Relaxed surfaces of B7N7As3Ge3 (P3)

Miller indices refer to the conventional cell with roughly a = 6.6 Å, c = 15.6 Å. A slab's termination, or an adsorbate's site, needn't be the most stable one. Unless it was free, the lattice is the bulk crystal's, which may come from another functional.

A (0001) slab (6 As, 14 B, 6 Ge and 14 N atoms), relaxed in r2SCAN with the first 12 atoms held:
40
Lattice="6.6027 0 0 -3.3014 5.7181 0 0 0 26.0948" pbc="T T F"
As 0 0 10.709
As 3.301 1.906 10.706
As 0 3.812 10.707
Ge 4.401 0.001 11.817
Ge 1.101 1.906 11.817
Ge 4.402 3.811 11.817
Ge 4.401 0.001 14.278
Ge 1.101 1.906 14.278
Ge 4.401 3.811 14.278
As 0 0 15.387
As 3.301 1.906 15.39
As 0 3.812 15.386
N 0 0 6.949
B 2.83 0.545 6.978
N 4.245 0.817 6.976
B 0.472 1.361 6.967
N 1.886 1.633 6.976
B 4.716 2.178 6.978
N -0.472 2.451 6.977
B 2.358 2.995 6.978
N 3.773 3.268 6.976
B 0 3.812 6.981
N 1.415 4.084 6.977
B -2.359 4.629 6.967
N -0.943 4.901 6.977
B 1.887 5.446 6.967
B 0 0 19.108
N 2.83 0.544 19.113
B 4.244 0.817 19.111
N 0.472 1.361 19.113
B 1.887 1.634 19.111
N 4.716 2.179 19.113
B -0.472 2.451 19.123
N 2.358 2.995 19.113
B 3.773 3.267 19.111
N 0 3.812 19.141
B 1.414 4.084 19.123
N -2.358 4.629 19.113
B -0.943 4.901 19.123
N 1.886 5.446 19.113

A (0001) slab (6 As, 14 B, 6 Ge and 14 N atoms), relaxed in r2SCAN with the first 20 atoms held:
40
Lattice="6.6027 0 0 -3.3014 5.7181 0 0 0 25.7725" pbc="T T F"
N 0 0 10.383
B 2.83 0.545 10.409
N 4.245 0.817 10.409
B 0.471 1.361 10.399
N 1.886 1.634 10.409
B 4.716 2.178 10.409
N -0.472 2.45 10.409
B 2.358 2.995 10.409
N 3.773 3.268 10.409
B 0 3.812 10.412
N 1.415 4.084 10.409
B -2.358 4.629 10.399
N -0.943 4.901 10.409
B 1.887 5.446 10.399
As 0 0 14.142
As 3.301 1.906 14.138
As 0 3.812 14.14
Ge 4.401 0.001 15.249
Ge 1.101 1.906 15.249
Ge 4.402 3.811 15.249
B 0 0 6.959
N 2.83 0.545 6.958
B 4.245 0.817 6.96
N 0.472 1.361 6.958
B 1.886 1.634 6.96
N 4.716 2.178 6.958
B -0.472 2.451 6.959
N 2.358 2.995 6.958
B 3.773 3.268 6.96
N 0 3.812 6.957
B 1.415 4.084 6.959
N -2.358 4.629 6.958
B -0.943 4.901 6.959
N 1.886 5.446 6.958
Ge 4.401 0 17.709
Ge 1.101 1.906 17.709
Ge -2.201 3.812 17.709
As 0 0 18.817
As 3.301 1.906 18.819
As 0 3.812 18.818
